Relaxed structures from a DFT study of S on N's site at the coherent twin boundary on (111) in BN (F-43m)

They can include metastable forms and reference structures, such as a clean host or a free molecule. Learned potentials proposed many of the starting structures, and made any amorphous part.

A guest at one site (B192N191S, charge +1), relaxed in r2SCAN:
384
Lattice="7.6573 -4.4209 0 0 8.8419 0 0 0 33.382" pbc="T T T"
N 3.828 -2.21 1.537
N 6.381 -2.21 1.537
N 0 0 1.537
N 2.552 0 1.537
N 5.105 0 1.537
N 1.276 2.211 1.537
N 3.828 2.211 1.537
N 6.381 2.211 1.537
N 0 4.421 1.537
N 2.552 4.421 1.537
N 5.105 4.421 1.537
N 1.276 6.632 1.537
B 5.105 -2.947 2.054
B 1.276 -0.737 2.054
B 3.828 -0.737 2.054
B 6.381 -0.737 2.054
B 0 1.474 2.054
B 2.552 1.474 2.054
B 5.105 1.474 2.054
B 1.276 3.684 2.054
B 3.828 3.684 2.054
B 6.381 3.684 2.054
B 0 5.895 2.054
B 2.552 5.895 2.054
N 5.105 -2.947 3.619
N 1.276 -0.737 3.619
N 3.828 -0.737 3.619
N 6.381 -0.737 3.619
N 0 1.474 3.619
N 2.552 1.474 3.619
N 5.105 1.474 3.619
N 1.276 3.684 3.619
N 3.828 3.684 3.619
N 6.381 3.684 3.619
N 0 5.895 3.619
N 2.552 5.895 3.619
B 6.381 -3.684 4.134
B 2.552 -1.474 4.134
B 5.105 -1.474 4.134
B 1.276 0.737 4.134
B 3.828 0.737 4.134
B 6.381 0.737 4.134
B 0 2.947 4.134
B 2.552 2.947 4.134
B 5.105 2.947 4.134
B 1.276 5.158 4.134
B 3.828 5.158 4.134
B 0 7.368 4.134
N 6.381 -3.684 5.701
N 2.552 -1.474 5.702
N 5.105 -1.474 5.701
N 1.276 0.737 5.702
N 3.828 0.737 5.702
N 6.381 0.737 5.701
N 0 2.947 5.702
N 2.552 2.947 5.702
N 5.105 2.947 5.702
N 1.276 5.158 5.701
N 3.828 5.158 5.701
N 0 7.368 5.701
B 3.829 -2.21 6.215
B 6.381 -2.21 6.215
B 0 0 6.215
B 2.552 0 6.215
B 5.105 0 6.215
B 1.276 2.211 6.215
B 3.828 2.211 6.215
B 6.381 2.21 6.215
B 0 4.421 6.215
B 2.552 4.421 6.215
B 5.105 4.421 6.215
B 1.276 6.631 6.215
N 3.829 -2.21 7.784
N 6.381 -2.211 7.784
N -0.001 0 7.784
N 2.552 0 7.784
N 5.105 0 7.784
N 1.276 2.211 7.784
N 3.829 2.211 7.784
N 6.381 2.21 7.784
N 0 4.421 7.784
N 2.552 4.422 7.784
N 5.105 4.421 7.784
N 1.276 6.631 7.784
B 5.105 -2.947 8.301
B 7.656 -2.947 8.3
B 1.275 -0.737 8.3
B 3.829 -0.737 8.3
B 6.382 -0.737 8.3
B 2.552 1.474 8.3
B 5.105 1.474 8.3
B 1.276 3.685 8.3
B 3.829 3.685 8.3
B 6.38 3.684 8.3
B 0 5.895 8.301
B 2.552 5.896 8.3
N 5.105 -2.947 9.887
N 7.656 -2.948 9.884
N 3.83 -0.738 9.884
N 6.383 -0.738 9.885
N 2.552 1.474 9.884
N 5.106 1.473 9.884
N 1.276 3.686 9.884
N 3.828 3.686 9.884
N 6.379 3.683 9.885
N 0 5.895 9.887
N 2.552 5.897 9.885
N 1.275 8.104 9.884
B 3.829 -2.21 10.4
B 6.381 -2.211 10.4
B 2.552 -0.002 10.394
B 5.109 -0.002 10.395
B 1.274 2.212 10.394
B 3.83 2.212 10.394
B 6.381 2.21 10.4
B 0 4.421 10.4
B 2.552 4.426 10.395
B 5.104 4.421 10.4
B 7.653 4.419 10.395
B 1.276 6.632 10.4
N 3.829 -2.21 11.976
N 6.381 -2.211 11.976
N 2.552 -0.003 11.966
N 5.112 -0.004 11.965
N 1.273 2.212 11.966
N 3.831 2.212 11.966
N 6.381 2.21 11.976
N 0.001 4.421 11.976
N 2.552 4.429 11.965
N 5.104 4.421 11.976
N 7.65 4.417 11.965
N 1.275 6.632 11.976
B 5.106 -1.476 12.487
B 7.655 -1.472 12.485
B 1.261 0.728 12.457
B 3.844 0.728 12.457
B 6.383 0.736 12.487
B 5.107 2.949 12.485
B 7.655 2.945 12.487
B 2.552 2.965 12.457
B 1.275 5.16 12.487
B 3.829 5.16 12.487
B 6.378 5.157 12.487
B 2.552 7.366 12.485
N 1.258 0.727 14.025
N 3.846 0.727 14.025
N 2.552 2.968 14.025
N 6.38 -3.683 14.066
N 5.105 -1.475 14.066
N 7.653 -1.471 14.067
N 6.382 0.738 14.066
N 5.108 2.95 14.067
N 1.275 5.159 14.066
N 3.83 5.158 14.066
N 0 7.367 14.066
N 2.552 7.364 14.067
B 2.552 1.474 14.367
B 5.105 -2.947 14.585
B 7.642 -2.94 14.576
B 3.829 -0.753 14.576
B 6.376 -0.734 14.588
B 5.119 1.481 14.576
B 1.262 3.693 14.576
B 3.842 3.693 14.576
B 6.386 3.687 14.588
B 0 5.895 14.585
B 2.552 5.889 14.588
B 1.275 8.089 14.576
N 5.105 -2.947 16.161
N 7.614 -2.939 16.165
N 3.843 -0.778 16.165
N 6.372 -0.732 16.162
S 2.552 1.474 16.157
N 5.148 1.482 16.165
N 1.248 3.717 16.165
N 3.857 3.717 16.165
N 6.389 3.689 16.162
N 0 5.895 16.161
N 2.552 5.885 16.162
N 1.262 8.064 16.165
B 6.35 -2.203 16.691
B 5.113 -0.005 16.697
B 7.636 0.023 16.691
B 6.412 2.218 16.691
B 2.552 4.431 16.697
B 5.126 4.444 16.691
B 7.649 4.416 16.697
B 1.267 6.601 16.691
B 3.838 6.601 16.691
B 2.552 -0.205 16.76
B 1.098 2.313 16.76
B 4.006 2.313 16.76
N 6.372 -2.206 18.256
N 0.001 0.001 18.252
N 2.552 -0.033 18.283
N 5.104 0.001 18.252
N 7.649 0.005 18.256
N 1.248 2.227 18.283
N 3.857 2.227 18.283
N 6.389 2.215 18.256
N 2.552 4.42 18.252
N 5.113 4.426 18.256
N 1.276 6.622 18.256
N 3.829 6.622 18.256
B 6.381 -3.679 18.786
B 5.101 -1.476 18.786
B 7.634 -1.46 18.807
B 1.264 0.73 18.793
B 3.841 0.73 18.793
B 6.381 0.742 18.786
B 2.552 2.962 18.793
B 5.127 2.961 18.807
B 1.272 5.156 18.786
B 3.833 5.156 18.786
B 2.552 7.342 18.807
B 0.004 7.366 18.786
N 6.383 -3.682 20.338
N 5.102 -1.473 20.338
N 7.649 -1.469 20.347
N 1.275 0.736 20.338
N 3.829 0.736 20.338
N 6.379 0.739 20.338
N 2.552 2.949 20.338
N 5.113 2.952 20.347
N 1.275 5.155 20.338
N 3.829 5.155 20.338
N 0.002 7.369 20.338
N 2.552 7.359 20.347
B 5.105 -2.947 20.867
B 7.654 -2.946 20.87
B 3.829 -0.74 20.87
B 6.376 -0.734 20.872
B 2.552 1.474 20.866
B 5.108 1.475 20.87
B 1.273 3.686 20.87
B 3.831 3.686 20.87
B 6.386 3.687 20.872
B 0 5.895 20.867
B 2.552 5.889 20.872
B 1.276 8.102 20.87
N 5.105 -2.947 22.418
N 1.276 -0.737 22.419
N 3.828 -0.737 22.419
N 6.379 -0.735 22.42
N 0 1.474 22.419
N 2.552 1.474 22.416
N 5.105 1.474 22.419
N 1.276 3.684 22.419
N 3.829 3.684 22.419
N 6.383 3.686 22.42
N 0 5.895 22.418
N 2.552 5.892 22.42
B 3.828 -2.211 22.946
B 6.38 -2.21 22.946
B 0.001 0.001 22.947
B 2.552 0 22.945
B 5.104 0.001 22.947
B 7.656 0.001 22.946
B 1.276 2.211 22.945
B 3.829 2.211 22.945
B 6.382 2.211 22.946
B 2.552 4.42 22.947
B 5.105 4.421 22.946
B 1.276 6.631 22.946
N 3.828 -2.211 24.497
N 6.381 -2.21 24.497
N 0 0 24.498
N 2.552 0 24.497
N 5.104 0 24.498
N 1.276 2.21 24.497
N 3.828 2.21 24.497
N 6.381 2.211 24.497
N 0 4.421 24.497
N 2.552 4.421 24.498
N 5.105 4.421 24.497
N 1.276 6.631 24.497
B 6.381 -3.684 25.027
B 2.552 -1.474 25.027
B 5.105 -1.473 25.027
B 1.276 0.737 25.027
B 3.828 0.737 25.027
B 6.381 0.737 25.027
B 0 2.947 25.027
B 2.552 2.947 25.027
B 5.105 2.947 25.027
B 1.276 5.158 25.027
B 3.828 5.158 25.027
B 0 7.368 25.027
N 6.381 -3.684 26.593
N 2.552 -1.473 26.593
N 5.105 -1.474 26.593
N 1.276 0.737 26.593
N 3.828 0.737 26.593
N 6.381 0.737 26.593
N 0 2.947 26.593
N 2.552 2.947 26.593
N 5.105 2.947 26.593
N 1.276 5.158 26.593
N 3.828 5.158 26.593
N 0 7.368 26.593
B 3.828 -2.21 27.12
B 6.381 -2.21 27.12
B 0 0 27.12
B 2.552 0 27.12
B 5.105 0 27.12
B 1.276 2.211 27.12
B 3.828 2.211 27.12
B 6.381 2.211 27.12
B 0 4.421 27.12
B 2.552 4.421 27.12
B 5.105 4.421 27.12
B 1.276 6.632 27.12
N 3.828 -2.21 28.675
N 6.381 -2.21 28.675
N 0 0 28.675
N 2.552 0 28.675
N 5.105 0 28.675
N 1.276 2.211 28.675
N 3.828 2.211 28.675
N 6.381 2.211 28.675
N 0 4.421 28.675
N 2.552 4.421 28.675
N 5.105 4.421 28.675
N 1.276 6.632 28.675
B 5.105 -2.947 29.198
B 1.276 -0.737 29.198
B 3.828 -0.737 29.198
B 6.381 -0.737 29.198
B 0 1.474 29.198
B 2.552 1.474 29.198
B 5.105 1.474 29.198
B 1.276 3.684 29.198
B 3.828 3.684 29.198
B 6.381 3.684 29.198
B 0 5.895 29.198
B 2.552 5.895 29.198
N 5.105 -2.947 30.756
N 1.276 -0.737 30.756
N 3.828 -0.737 30.756
N 6.381 -0.737 30.756
N 0 1.474 30.756
N 2.552 1.474 30.756
N 5.105 1.474 30.756
N 1.276 3.684 30.756
N 3.828 3.684 30.756
N 6.381 3.684 30.756
N 0 5.895 30.756
N 2.552 5.895 30.756
B 6.381 -3.684 31.277
B 2.552 -1.474 31.277
B 5.105 -1.474 31.277
B 1.276 0.737 31.277
B 3.828 0.737 31.277
B 6.381 0.737 31.277
B 0 2.947 31.277
B 2.552 2.947 31.277
B 5.105 2.947 31.277
B 1.276 5.158 31.277
B 3.828 5.158 31.277
B 0 7.368 31.277
N 6.381 -3.684 32.837
N 2.552 -1.474 32.837
N 5.105 -1.474 32.837
N 1.276 0.737 32.837
N 3.828 0.737 32.837
N 6.381 0.737 32.837
N 0 2.947 32.837
N 2.552 2.947 32.837
N 5.105 2.947 32.837
N 1.276 5.158 32.837
N 3.828 5.158 32.837
N 0 7.368 32.837
B 3.828 -2.21 33.356
B 6.381 -2.21 33.356
B 0 0 33.356
B 2.552 0 33.356
B 5.105 0 33.356
B 1.276 2.211 33.356
B 3.828 2.211 33.356
B 6.381 2.211 33.356
B 0 4.421 33.356
B 2.552 4.421 33.356
B 5.105 4.421 33.356
B 1.276 6.632 33.356

A guest at one site (B192N191S, charge +1), relaxed in r2SCAN:
384
Lattice="7.6573 -4.4209 0 0 8.8419 0 0 0 33.382" pbc="T T T"
N 3.837 -2.215 1.556
N 6.367 -2.169 1.559
S 0 0 1.551
N 2.596 -0.008 1.559
N 5.105 0 1.555
N 3.82 2.206 1.556
N 6.353 2.178 1.559
N 1.291 2.252 1.559
N 0 4.431 1.556
N 2.553 4.421 1.555
N 5.062 4.413 1.559
N 1.305 6.598 1.559
B 5.097 -2.942 2.091
B 3.86 -0.743 2.085
B 6.372 -0.706 2.085
B 2.561 1.479 2.091
B 5.084 1.451 2.085
B 1.286 3.715 2.085
B 3.798 3.678 2.085
B 0 5.885 2.091
B 2.574 5.872 2.085
B 1.454 -0.839 2.154
B 0 1.679 2.154
B 6.204 3.582 2.154
N 5.106 -2.948 3.646
N 3.837 -0.741 3.65
N 6.381 -0.727 3.65
N 2.552 1.473 3.646
N 5.097 1.469 3.65
N 1.277 3.694 3.65
N 3.82 3.68 3.65
N 0 5.896 3.646
N 2.561 5.89 3.65
N 1.305 -0.753 3.677
N 0 1.507 3.677
N 6.353 3.668 3.677
B 6.369 -3.677 4.187
B 2.575 -1.487 4.201
B 5.109 -1.471 4.18
B 1.289 0.744 4.187
B 3.829 0.732 4.18
B 6.377 0.739 4.18
B 5.082 2.934 4.201
B 0 2.974 4.201
B 2.549 2.95 4.18
B 1.281 5.16 4.18
B 3.829 5.153 4.18
B 0 7.354 4.187
N 6.38 -3.683 5.732
N 2.561 -1.478 5.741
N 5.108 -1.474 5.732
N 1.277 0.738 5.732
N 3.827 0.735 5.732
N 6.38 0.74 5.732
N 2.55 2.947 5.732
N 5.097 2.943 5.741
N 0 2.957 5.741
N 1.277 5.161 5.732
N 3.831 5.156 5.732
N 0 7.367 5.732
B 3.834 -2.213 6.266
B 6.381 -2.207 6.264
B 0 0 6.26
B 2.556 -0.001 6.264
B 5.105 0 6.261
B 1.277 2.214 6.264
B 3.824 2.208 6.266
B 6.379 2.209 6.264
B 0 4.427 6.266
B 2.553 4.421 6.261
B 5.102 4.42 6.264
B 1.279 6.63 6.264
N 3.831 -2.212 7.814
N 6.382 -2.21 7.812
N 0 0 7.81
N 2.553 0 7.812
N 5.105 0 7.811
N 1.276 2.211 7.812
N 3.827 2.209 7.814
N 6.381 2.211 7.812
N 0 4.424 7.814
N 2.553 4.421 7.811
N 5.105 4.421 7.812
N 1.277 6.632 7.812
B 5.106 -2.947 8.346
B 1.277 -0.737 8.344
B 3.83 -0.737 8.345
B 6.381 -0.736 8.345
B 0 1.474 8.344
B 2.552 1.473 8.346
B 5.104 1.474 8.345
B 1.276 3.685 8.345
B 3.828 3.684 8.345
B 6.381 3.684 8.344
B 0 5.896 8.346
B 2.553 5.894 8.345
N 5.106 -2.947 9.909
N 1.276 -0.737 9.908
N 3.829 -0.737 9.908
N 6.381 -0.736 9.908
N 0 1.474 9.908
N 2.552 1.474 9.909
N 5.105 1.474 9.908
N 1.276 3.684 9.908
N 3.829 3.684 9.908
N 6.381 3.684 9.908
N 0 5.895 9.909
N 2.553 5.895 9.908
B 3.829 -2.21 10.437
B 6.382 -2.21 10.437
B 0 0 10.437
B 2.553 0 10.437
B 5.105 0 10.437
B 1.276 2.211 10.437
B 3.829 2.211 10.437
B 6.381 2.211 10.437
B 0 4.421 10.437
B 2.553 4.421 10.437
B 5.105 4.421 10.437
B 1.277 6.632 10.437
N 3.829 -2.21 11.99
N 6.381 -2.21 11.99
N 0 0 11.99
N 2.553 0 11.99
N 5.105 0 11.99
N 1.276 2.211 11.99
N 3.829 2.211 11.99
N 6.381 2.211 11.99
N 0 4.421 11.99
N 2.553 4.421 11.99
N 5.105 4.421 11.99
N 1.277 6.632 11.99
B 6.381 -3.684 12.514
B 2.553 -1.473 12.514
B 5.105 -1.473 12.514
B 1.276 0.737 12.514
B 3.829 0.737 12.514
B 6.381 0.737 12.514
B 0 2.948 12.514
B 2.553 2.948 12.514
B 5.105 2.947 12.514
B 1.277 5.158 12.514
B 3.829 5.158 12.514
B 0 7.368 12.514
N 6.381 -3.684 14.07
N 2.553 -1.473 14.07
N 5.105 -1.473 14.07
N 1.276 0.737 14.07
N 3.829 0.737 14.07
N 6.381 0.737 14.07
N 0 2.948 14.07
N 2.553 2.947 14.07
N 5.105 2.947 14.07
N 1.276 5.158 14.07
N 3.829 5.158 14.07
N 0 7.368 14.07
B 5.105 -2.947 14.592
B 1.276 -0.737 14.592
B 3.829 -0.737 14.592
B 6.381 -0.737 14.592
B 0 1.474 14.592
B 2.553 1.474 14.592
B 5.105 1.474 14.592
B 1.276 3.684 14.592
B 3.829 3.684 14.592
B 6.381 3.684 14.592
B 0 5.895 14.592
B 2.553 5.895 14.592
N 5.105 -2.947 16.15
N 1.276 -0.737 16.15
N 3.829 -0.737 16.15
N 6.381 -0.737 16.15
N 0 1.474 16.15
N 2.553 1.474 16.15
N 5.105 1.474 16.15
N 1.276 3.684 16.15
N 3.829 3.684 16.15
N 6.381 3.684 16.15
N 0 5.895 16.15
N 2.553 5.895 16.15
B 3.829 -2.21 16.671
B 6.381 -2.21 16.671
B 0 0 16.671
B 2.553 0 16.671
B 5.105 0 16.671
B 1.276 2.211 16.671
B 3.829 2.211 16.671
B 6.381 2.211 16.671
B 0 4.421 16.671
B 2.553 4.421 16.671
B 5.105 4.421 16.671
B 1.276 6.632 16.671
N 3.829 -2.21 18.231
N 6.381 -2.21 18.231
N 0 0 18.231
N 2.553 0 18.231
N 5.105 0 18.231
N 1.276 2.211 18.231
N 3.829 2.211 18.231
N 6.381 2.211 18.231
N 0 4.421 18.231
N 2.553 4.421 18.231
N 5.105 4.421 18.231
N 1.276 6.632 18.231
B 6.381 -3.684 18.75
B 2.553 -1.473 18.75
B 5.105 -1.473 18.75
B 1.276 0.737 18.75
B 3.829 0.737 18.75
B 6.381 0.737 18.75
B 0 2.947 18.75
B 2.553 2.947 18.75
B 5.105 2.947 18.75
B 1.276 5.158 18.75
B 3.829 5.158 18.75
B 0 7.368 18.75
N 6.381 -3.684 20.312
N 2.553 -1.474 20.312
N 5.105 -1.474 20.312
N 1.276 0.737 20.312
N 3.829 0.737 20.312
N 6.381 0.737 20.312
N 0 2.947 20.312
N 2.553 2.947 20.312
N 5.105 2.947 20.312
N 1.276 5.158 20.312
N 3.829 5.158 20.312
N 0 7.368 20.312
B 5.105 -2.947 20.83
B 1.276 -0.737 20.83
B 3.829 -0.737 20.83
B 6.381 -0.737 20.83
B 0 1.474 20.83
B 2.553 1.474 20.83
B 5.105 1.474 20.83
B 1.276 3.684 20.83
B 3.829 3.684 20.83
B 6.381 3.684 20.83
B 0 5.895 20.83
B 2.553 5.895 20.83
N 5.105 -2.947 22.394
N 1.276 -0.737 22.394
N 3.829 -0.737 22.394
N 6.381 -0.737 22.394
N 0 1.474 22.394
N 2.553 1.474 22.394
N 5.105 1.474 22.394
N 1.276 3.684 22.394
N 3.829 3.684 22.394
N 6.381 3.684 22.394
N 0 5.895 22.394
N 2.553 5.895 22.394
B 3.829 -2.21 22.909
B 6.381 -2.21 22.909
B 0 0 22.91
B 2.553 0 22.909
B 5.105 0 22.909
B 1.277 2.211 22.909
B 3.829 2.211 22.909
B 6.381 2.211 22.909
B 0 4.421 22.909
B 2.553 4.421 22.909
B 5.105 4.421 22.909
B 1.276 6.631 22.909
N 3.829 -2.21 24.476
N 6.381 -2.21 24.476
N 0 0 24.476
N 2.553 0 24.476
N 5.105 0 24.476
N 1.277 2.211 24.476
N 3.829 2.211 24.476
N 6.381 2.21 24.476
N 0 4.421 24.476
N 2.553 4.421 24.476
N 5.105 4.421 24.476
N 1.276 6.631 24.476
B 6.381 -3.684 24.994
B 2.553 -1.473 24.994
B 5.105 -1.473 24.994
B 1.277 0.737 24.994
B 3.829 0.737 24.994
B 6.381 0.737 24.994
B 0 2.947 24.994
B 2.553 2.948 24.994
B 5.105 2.948 24.994
B 1.277 5.158 24.994
B 3.829 5.158 24.994
B 0 7.368 24.994
N 6.381 -3.684 26.576
N 2.552 -1.473 26.576
N 5.105 -1.473 26.576
N 1.277 0.737 26.576
N 3.829 0.737 26.576
N 6.381 0.736 26.576
N 0 2.947 26.576
N 2.553 2.948 26.576
N 5.105 2.948 26.576
N 1.276 5.157 26.576
N 3.828 5.158 26.576
N 0 7.368 26.576
B 3.828 -2.21 27.091
B 6.381 -2.21 27.09
B 0 0 27.09
B 2.553 0 27.09
B 5.105 0 27.092
B 1.277 2.211 27.09
B 3.83 2.211 27.091
B 6.381 2.21 27.09
B 0 4.42 27.091
B 2.553 4.421 27.092
B 5.105 4.421 27.09
B 1.277 6.631 27.09
N 3.827 -2.209 28.661
N 6.38 -2.209 28.661
N 0 0 28.661
N 2.554 0.001 28.661
N 5.105 0 28.664
N 1.278 2.211 28.661
N 3.831 2.212 28.661
N 6.381 2.209 28.661
N 0 4.419 28.661
N 2.553 4.421 28.664
N 5.104 4.422 28.661
N 1.277 6.63 28.661
B 5.101 -2.945 29.169
B 1.278 -0.738 29.169
B 3.829 -0.736 29.174
B 6.381 -0.737 29.174
B 0 1.476 29.169
B 2.557 1.476 29.169
B 5.106 1.474 29.174
B 1.277 3.684 29.174
B 3.829 3.685 29.174
B 6.38 3.683 29.169
B 0 5.89 29.169
B 2.552 5.895 29.174
N 5.098 -2.943 30.74
N 1.279 -0.738 30.741
N 0 1.477 30.741
N 2.56 1.478 30.74
N 6.378 3.683 30.741
N 0 5.886 30.74
N 3.829 -0.736 30.751
N 6.381 -0.737 30.751
N 5.106 1.473 30.751
N 1.277 3.684 30.751
N 3.829 3.685 30.751
N 2.552 5.894 30.751
B 6.366 -3.675 31.233
B 1.292 0.746 31.233
B 0 7.351 31.233
B 2.555 -1.475 31.261
B 5.103 -1.471 31.262
B 3.832 0.737 31.262
B 6.38 0.735 31.262
B 2.554 2.95 31.262
B 5.103 2.946 31.261
B 0 2.95 31.261
B 1.277 5.156 31.262
B 3.826 5.158 31.262
N 6.364 -3.674 32.801
N 2.556 -1.476 32.842
N 5.105 -1.472 32.842
N 1.294 0.747 32.801
N 3.83 0.736 32.842
N 6.38 0.736 32.842
N 2.553 2.949 32.842
N 5.101 2.945 32.842
N 0 2.952 32.842
N 1.278 5.157 32.842
N 3.828 5.157 32.842
N 0 7.348 32.801
B 0 0 33.143
B 3.834 -2.213 33.363
B 6.38 -2.194 33.352
B 2.567 -0.007 33.352
B 5.105 0 33.361
B 1.277 2.227 33.352
B 3.824 2.208 33.363
B 6.368 2.202 33.352
B 0 4.427 33.363
B 2.553 4.421 33.361
B 5.09 4.414 33.352
B 1.29 6.623 33.352
